Relaxed point defects in Tl2Ti2O5 (C2/m)

Each is one defect in a periodic cell, named by the atoms that it adds and removes. Nearby atoms may have rearranged, and its site needn't be the most stable one. Unless it was free, the lattice is the bulk crystal's, which may come from another functional.

Ti in place of one O atom (O29Ti13Tl12, charge -1, atomic moments summing to 0.7 μB), loosely relaxed in r2SCAN:
54
Lattice="4.6224 -5.6973 6.9735 4.6224 5.6973 6.9735 -6.6588 -5.6973 6.5712" pbc="T T T"
O 0.69 0.006 1.217
Ti 1.094 0.001 2.897
O 1.605 -1.83 3.276
O 1.605 1.832 3.278
O -0.477 0 3.903
O -2.223 -3.661 5.672
O 3.03 -1.715 5.885
O 3.022 1.715 5.887
Tl 0.372 -1.863 5.978
Tl -3.087 -5.705 7.041
Tl -2.383 -1.894 7.581
Tl 3.293 -3.755 7.677
Tl 3.292 3.755 7.682
O 0.623 -3.688 7.832
Tl 3.133 0 7.76
O 0.45 -0.006 7.963
Ti 0.348 -7.648 9.558
Ti -1.632 -5.701 9.616
Ti 0.346 -3.748 9.563
Ti 0.29 -0.002 9.714
Ti 5.951 -1.91 9.772
Ti 5.952 1.913 9.77
O 0.421 -5.698 9.973
O -1.521 -7.627 10.076
O -1.523 -3.779 10.087
O 6.23 0.001 10.109
O 0.581 1.887 10.144
O 0.577 -1.89 10.154
O 4.172 -1.936 10.271
O -1.493 0.001 10.3
O 4.17 1.937 10.26
O 2.116 -7.558 10.434
O 2.116 -3.837 10.439
O 2.119 -0.002 10.571
Ti -3.34 -7.61 10.73
Ti -3.343 -3.78 10.735
Ti 2.432 -1.924 10.912
Ti 2.433 1.922 10.908
Ti 2.302 -5.698 10.982
Tl -0.703 -9.655 12.655
O 1.882 -5.702 12.679
O 2.399 -2.037 12.65
Tl -0.711 -1.726 12.657
O 7.7 0.004 12.861
Tl -0.693 -5.7 12.973
Tl 4.988 -3.829 12.955
Tl 4.742 0.008 13.188
O -0.44 -7.681 14.609
Tl 2.235 -3.801 14.562
O -0.437 -3.712 14.608
O 5.255 -2.002 14.801
O 1.041 -7.588 17.26
O 1.043 -3.804 17.256
Ti 1.304 -5.695 17.707

Ti in place of one Tl atom (O30Ti13Tl11, charge +3), loosely relaxed in r2SCAN:
54
Lattice="4.6224 -5.6973 6.9735 4.6224 5.6973 6.9735 -6.6588 -5.6973 6.5712" pbc="T T T"
Ti 1.285 -0.002 2.931
O 1.526 -1.841 3.477
O 1.525 1.842 3.472
O -2.501 -3.633 5.67
O 3.445 -1.923 5.876
O 3.406 1.92 5.883
Tl 0.262 -1.84 6.069
Tl -2.527 -1.786 7.533
Tl 3.28 -3.778 7.705
Tl 3.283 3.785 7.705
O 0.596 -3.709 7.776
Tl 3.097 0.002 7.89
O -4.14 -5.699 8.021
O 0.315 0.002 7.985
Ti -2.492 -5.695 8.861
O -1.8 -7.322 9.444
O -1.802 -4.071 9.448
Ti 0.275 -7.618 9.464
Ti 0.272 -3.775 9.466
Ti 0.12 0.002 9.724
O 4.128 -5.697 9.912
Ti 5.804 -1.873 9.864
Ti 5.807 1.875 9.865
O 0.417 -5.697 9.969
O 0.346 -1.975 10.14
O 2.041 -7.587 10.268
O 2.039 -3.807 10.269
O 6.104 0.001 10.295
O -3.487 -5.697 10.429
O 4.031 -1.878 10.355
O 4.033 1.879 10.356
O 1.886 0.001 10.575
Ti -3.326 -7.737 10.749
Ti 2.314 -5.696 10.708
Ti -3.335 -3.656 10.753
Ti 2.252 -1.933 10.912
Ti 2.254 1.935 10.914
O 2.253 -5.698 12.422
O 2.119 -2.064 12.642
Tl -0.43 -9.632 12.907
Tl -0.674 -5.702 12.87
Tl -0.431 -1.766 12.909
O 7.551 0.002 12.937
Tl 4.891 -3.856 13.04
Tl 4.711 0.002 12.963
Tl 2.093 -3.913 14.501
O -0.608 -7.621 14.708
O -0.612 -3.772 14.709
O 5.221 -1.986 14.747
O 4.971 -3.72 17.112
O 1.006 -7.579 17.269
O 1.009 -3.815 17.267
O 3.038 -5.697 17.407
Ti 1.238 -5.697 17.807

Ti in place of one Tl atom (O30Ti13Tl11, charge +2, atomic moments summing to 0.9 μB), loosely relaxed in r2SCAN:
54
Lattice="4.6224 -5.6973 6.9735 4.6224 5.6973 6.9735 -6.6588 -5.6973 6.5712" pbc="T T T"
Ti 1.3 -0.005 2.924
O 1.518 -1.872 3.405
O 1.522 1.873 3.377
O -2.483 -3.663 5.671
O 3.324 -1.952 5.913
O 3.25 1.954 5.913
Tl 0.313 -1.853 6.051
Tl -2.468 -1.811 7.553
Tl 3.257 -3.815 7.706
Tl 3.268 3.806 7.704
O 0.529 -3.723 7.792
Tl 3.125 0.001 7.831
O -4.211 -5.71 7.985
O 0.34 0.008 7.965
Ti -2.492 -5.694 8.811
Ti 0.241 -7.62 9.495
Ti 0.237 -3.777 9.499
O -1.75 -7.337 9.642
O -1.752 -4.058 9.652
Ti 0.137 0.004 9.707
Ti 5.827 -1.876 9.82
Ti 5.826 1.884 9.832
O 0.459 -5.699 9.947
O 4.117 -5.697 10.001
O 0.378 -1.954 10.128
O 2.029 -7.591 10.308
O 2.026 -3.805 10.309
O 4.043 -1.875 10.303
O 6.114 0.002 10.254
O 4.047 1.878 10.335
O -3.599 -5.697 10.494
O 1.911 0.002 10.561
Ti 2.319 -5.698 10.743
Ti -3.339 -7.697 10.76
Ti -3.354 -3.696 10.757
Ti 2.273 -1.93 10.895
Ti 2.271 1.932 10.905
O 2.196 -5.7 12.468
O 2.148 -2.034 12.634
Tl -0.626 -5.688 12.83
Tl -0.425 -9.622 12.919
Tl -0.412 -1.765 12.92
O 7.558 -0.006 12.909
Tl 4.947 -3.852 13.018
Tl 4.712 -0.008 12.957
Tl 2.156 -3.876 14.52
O -0.56 -7.597 14.656
O -0.574 -3.774 14.669
O 5.159 -1.988 14.763
O 4.994 -3.739 17.115
O 0.994 -7.586 17.258
O 3.029 -5.699 17.328
O 0.995 -3.808 17.267
Ti 1.235 -5.698 17.773

Tl in place of one O atom (O29Ti12Tl13, charge +1), relaxed in r2SCAN:
54
Lattice="4.6224 -5.6973 6.9735 4.6224 5.6973 6.9735 -6.6588 -5.6973 6.5712" pbc="T T T"
O 1.591 1.896 3.195
Ti 1.185 0.043 3.518
O 1.494 -1.862 3.586
O -2.51 -3.912 5.715
O 3.489 2.197 5.744
O 3.141 -2.007 6.105
Tl 0.367 -1.945 6.196
Tl -5.465 -6.347 7.391
Tl -2.314 -5.696 7.424
Tl -2.507 -1.872 7.467
Tl 3.017 3.779 7.563
Tl 3.139 0.169 7.729
O 0.617 -4.067 7.766
Tl 3.292 -3.897 7.835
O 0.4 0.216 7.775
Ti 0.25 -3.836 9.461
Ti 0.25 0.032 9.518
O -1.641 -3.82 9.631
Ti 5.906 -1.878 9.642
Ti 0.225 -7.546 9.72
O 0.609 -1.897 9.707
Ti 5.871 1.976 9.882
O 4.088 -1.886 10.04
O 6.205 0.042 10.058
O 0.525 1.927 10.088
O 0.414 -5.658 10.168
O -1.493 0.011 10.183
O 2.056 -3.817 10.356
O 2.032 0.021 10.394
O 4.102 1.911 10.439
O -1.49 -7.632 10.524
O 1.991 -7.54 10.625
O -3.585 -5.682 10.616
Ti -3.24 -3.731 10.567
Ti 2.375 -1.897 10.736
Ti -3.313 -7.612 10.937
Ti 2.324 1.906 10.947
O 4.074 -5.617 11.034
Ti 2.2 -5.63 11.088
Tl -0.531 -2.627 12.226
Tl -0.774 -9.518 12.37
O 2.368 -1.933 12.485
Tl -0.81 -5.765 12.743
O 7.68 -0.094 12.75
O 1.762 -5.5 12.774
Tl 5.042 -0.03 12.812
Tl 4.894 -3.584 12.965
O -0.495 -7.665 14.494
Tl 2.101 -3.683 14.549
O -0.592 -3.408 14.742
O 4.949 -1.829 14.95
O 1.048 -7.56 17.059
O 1.02 -3.766 17.311
Ti 1.317 -5.7 17.593

Tl in place of one O atom (O29Ti12Tl13, charge +3), loosely relaxed in r2SCAN:
54
Lattice="4.6224 -5.6973 6.9735 4.6224 5.6973 6.9735 -6.6588 -5.6973 6.5712" pbc="T T T"
O 1.758 -1.756 2.937
O 1.759 1.758 2.944
Ti 1.274 0 3.37
O -0.414 0 3.961
O 2.785 -0.002 4.456
O -2.39 -3.918 5.606
O 3.136 -2.198 5.946
Tl 0.293 -2.05 6.034
O 3.099 2.191 5.952
Tl -6.149 -5.687 7.125
Tl -2.402 -5.697 7.379
Tl 3.102 0.003 7.541
Tl -2.482 -1.981 7.554
O 0.454 -0.001 7.756
O 0.386 -3.918 7.927
Tl 3.029 -3.597 7.912
Tl 3.037 3.609 7.895
Ti 0.274 0 9.493
Ti 0.251 -7.547 9.655
Ti 0.242 -3.85 9.668
Ti 5.91 -1.902 9.66
Ti 5.909 1.899 9.657
O 0.56 -1.908 9.993
O 6.239 -0.001 9.997
O 0.561 1.908 9.988
O 0.489 -5.7 10.185
O 4.15 -2.006 10.218
O 4.154 2.001 10.221
O 2.114 0 10.297
O -1.522 -7.6 10.369
O -1.518 -3.794 10.406
O 2.037 -7.574 10.532
O 2.032 -3.822 10.538
Ti -3.317 -7.653 10.797
Ti -3.32 -3.741 10.806
Ti 2.389 -1.864 10.841
Ti 2.39 1.864 10.841
Ti 2.282 -5.699 11.088
Tl -0.682 -9.148 12.318
Tl -0.645 -2.231 12.341
O 2.224 -1.78 12.58
Tl -0.695 -5.704 12.833
O 1.941 -5.701 12.787
O 8.028 -0.003 12.792
Tl 5.21 0.009 12.944
Tl 4.908 -3.642 13.002
O -0.54 -7.667 14.496
O -0.54 -3.736 14.49
Tl 2.146 -3.723 14.536
O 5.03 -1.774 14.889
O 3.081 -5.695 16.979
O 0.95 -3.788 17.248
O 0.954 -7.608 17.251
Ti 1.355 -5.699 17.587

Tl in place of one O atom (O29Ti12Tl13, charge -1), loosely relaxed in r2SCAN:
54
Lattice="4.6224 -5.6973 6.9735 4.6224 5.6973 6.9735 -6.6588 -5.6973 6.5712" pbc="T T T"
Ti 1.226 0.002 3.01
O 1.554 -1.904 3.199
O 1.555 1.906 3.21
O -2.534 -3.65 5.764
O 3.322 -1.833 5.81
O 3.314 1.827 5.828
Tl 0.436 -1.763 6.067
Tl -2.512 -1.783 7.578
Tl -2.465 -5.707 7.686
Tl 3.317 3.637 7.749
O 0.492 -3.643 7.791
Tl 3.315 -3.63 7.758
Tl 3.537 0 7.834
O 0.389 0.002 7.956
Ti 0.219 -7.655 9.512
Ti 0.217 -3.744 9.516
O -1.656 -7.59 9.75
Ti 0.178 -0.001 9.699
O 0.513 -5.7 9.848
O -1.65 -3.81 9.785
O 4.009 -5.697 9.936
Ti 5.829 -1.844 10.002
Ti 5.811 1.845 10.018
O 0.452 -1.903 10.11
O 0.449 1.9 10.108
O -3.598 -5.697 10.283
O 2.019 -7.614 10.376
O 2.017 -3.787 10.378
Ti -3.305 -7.604 10.63
Ti -3.305 -3.793 10.649
O 4.073 -1.908 10.567
O 1.971 0 10.631
O 6.089 -0.002 10.641
O 4.078 1.911 10.643
Ti 2.326 -5.701 10.727
Ti 2.274 -1.917 10.995
Ti 2.263 1.914 11.01
Tl -0.555 -5.675 12.273
O 2.287 -5.702 12.475
Tl -0.588 -8.605 12.652
Tl -0.539 -2.772 12.686
O 2.143 -2.052 12.728
Tl 5.024 -3.929 13.036
O 7.881 0.006 13.024
Tl 4.917 0.001 13.088
Tl -0.8 0.025 13.468
Tl 2.089 -3.939 14.548
O 5.136 -2.056 14.764
O -0.764 -7.303 14.864
O -0.847 -4.093 14.88
O 2.982 -5.695 17.035
O 1.002 -7.582 17.372
O 0.998 -3.815 17.357
Ti 1.308 -5.696 17.836

Tl in place of one O atom (O29Ti12Tl13, charge -3), loosely relaxed in r2SCAN:
54
Lattice="4.6224 -5.6973 6.9735 4.6224 5.6973 6.9735 -6.6588 -5.6973 6.5712" pbc="T T T"
Ti 1.176 0.001 3.102
O 1.526 -1.91 3.264
O 1.521 1.914 3.258
O -0.511 -0.001 3.845
O -2.342 -3.622 5.639
O 3.264 -1.856 5.828
O 3.272 1.873 5.824
Tl 0.464 -1.936 6.126
Tl -5.425 -5.699 6.879
Tl -2.453 -5.69 7.522
Tl -2.483 -1.865 7.563
Tl 3.318 -3.734 7.744
Tl 3.33 0.017 7.735
O 0.535 -3.815 7.848
Tl 3.343 3.703 7.767
O 0.38 0 7.897
Ti 0.201 -7.581 9.563
Ti 0.212 -3.808 9.568
Ti 0.179 0.002 9.659
O -1.668 -7.633 9.791
O -1.649 -3.756 9.838
Ti 5.864 -1.86 9.878
Ti 5.854 1.858 9.907
O 0.506 -1.913 10.008
O 0.493 1.917 10.007
O 0.425 -5.697 10.063
O 4.04 -1.879 10.197
O -3.593 -5.694 10.292
O 4.053 1.886 10.303
O 2.029 -7.554 10.415
O 2.034 -3.84 10.42
O 6.118 -0.004 10.398
Ti -3.318 -7.599 10.641
Ti -3.317 -3.792 10.641
O 1.963 0.004 10.57
Ti 2.327 -1.924 10.872
Ti 2.306 1.933 10.888
Ti 2.263 -5.701 10.971
Tl -0.747 -5.696 12.427
Tl -0.543 -8.79 12.584
Tl -0.5 -2.611 12.613
O 2.364 -2.057 12.599
O 1.901 -5.706 12.681
O 7.521 -0.015 12.927
Tl 5.066 -3.747 13.089
Tl 4.852 -0.028 13.099
Tl 2.11 -3.835 14.528
O -0.504 -7.449 14.751
O -0.58 -3.947 14.772
O 5.198 -1.89 14.825
O 3.021 -5.694 17.115
O 1.003 -7.583 17.316
O 0.997 -3.813 17.336
Ti 1.251 -5.703 17.797

Tl in place of one O atom (O29Ti12Tl13, charge +2, atomic moments summing to 0.7 μB), relaxed in r2SCAN:
54
Lattice="4.6224 -5.6973 6.9735 4.6224 5.6973 6.9735 -6.6588 -5.6973 6.5712" pbc="T T T"
O 1.553 -1.836 2.988
O 1.51 1.858 3.32
Ti 1.114 -0.022 3.359
O -0.552 -0.034 4.034
O -2.1 -3.882 5.579
O 3.132 -2.248 5.773
O 3.079 2.141 6.037
Tl 0.415 -2.057 6.102
Tl -4.473 -4.637 7.329
Tl -2.392 -2.034 7.53
Tl -1.743 -5.928 7.75
O 0.468 -0.086 7.816
Tl 3.144 0.006 7.76
Tl 3.167 4.025 7.773
Tl 3.119 -3.846 7.874
O 0.368 -3.881 8.035
Ti 5.863 1.915 9.522
Ti 0.282 -7.594 9.646
Ti 0.256 -0.035 9.552
Ti 5.835 -1.954 9.73
Ti 0.205 -3.825 9.774
O 6.137 -0.021 9.951
O 0.528 1.888 10.008
O 4.066 1.916 9.977
O -1.576 -7.649 10.143
O 0.496 -1.904 10.13
O 0.426 -5.731 10.223
O 4.066 -1.948 10.267
O 2.063 -0.015 10.367
O 2.041 -7.585 10.505
O -1.548 -3.778 10.486
Ti -3.386 -7.634 10.627
O -3.726 -5.705 10.678
O 1.977 -3.839 10.663
Ti 2.395 1.876 10.825
Ti -3.352 -3.756 10.882
Ti 2.328 -1.886 10.942
Ti 2.197 -5.736 11.146
Tl -1.325 -9.482 11.919
Tl -0.76 -1.921 12.578
Tl 5.051 0.148 12.588
O 7.727 0.124 12.638
O 2.237 -1.756 12.679
Tl -0.794 -5.895 12.778
O 1.802 -5.835 12.847
Tl 4.985 -3.672 13.098
O -0.533 -3.767 14.362
Tl 2.119 -3.806 14.413
O -0.585 -7.941 14.582
O 5.119 -1.746 14.889
O 3.06 -5.67 17.026
O 0.963 -3.8 17.005
O 0.954 -7.62 17.209
Ti 1.246 -5.718 17.475

Tl in place of one O atom (O29Ti12Tl13, charge -2, atomic moments summing to 0.4 μB), loosely relaxed in r2SCAN:
54
Lattice="4.6224 -5.6973 6.9735 4.6224 5.6973 6.9735 -6.6588 -5.6973 6.5712" pbc="T T T"
Ti 1.178 0.001 3.134
O 1.532 -1.91 3.26
O 1.526 1.913 3.259
O -0.529 -0.002 3.796
O -2.38 -3.637 5.667
O 3.276 -1.865 5.83
O 3.277 1.879 5.832
Tl 0.447 -1.91 6.104
Tl -5.456 -5.687 6.827
Tl -2.46 -5.694 7.484
Tl -2.474 -1.842 7.589
Tl 3.316 -3.692 7.748
O 0.517 -3.818 7.837
Tl 3.34 0.012 7.772
Tl 3.331 3.681 7.759
O 0.414 0.005 7.894
Ti 0.204 -7.593 9.556
Ti 0.21 -3.801 9.559
Ti 0.193 0.001 9.653
O -1.669 -7.621 9.775
O -1.655 -3.771 9.817
Ti 5.864 -1.858 9.89
Ti 5.852 1.857 9.917
O 0.429 -5.698 10.038
O 0.507 -1.911 10.003
O 0.497 1.913 10.008
O 4.04 -1.881 10.233
O -3.598 -5.695 10.288
O 4.049 1.888 10.327
O 2.023 -7.563 10.417
O 2.028 -3.833 10.417
O 6.113 -0.004 10.442
Ti -3.313 -7.601 10.64
Ti -3.314 -3.792 10.645
O 1.963 0.003 10.585
Ti 2.317 -1.925 10.889
Ti 2.299 1.931 10.908
Ti 2.249 -5.701 10.959
Tl -0.753 -5.693 12.403
Tl -0.541 -8.758 12.58
Tl -0.503 -2.657 12.6
O 2.316 -2.049 12.624
O 1.899 -5.704 12.668
O 7.634 -0.008 12.944
Tl 5.037 -3.778 13.068
Tl 4.919 -0.015 13.079
Tl 2.119 -3.862 14.559
O -0.517 -7.434 14.762
O -0.587 -3.96 14.781
O 5.173 -1.889 14.814
O 3.027 -5.694 17.098
O 1.007 -7.583 17.324
O 1.002 -3.813 17.336
Ti 1.275 -5.701 17.793
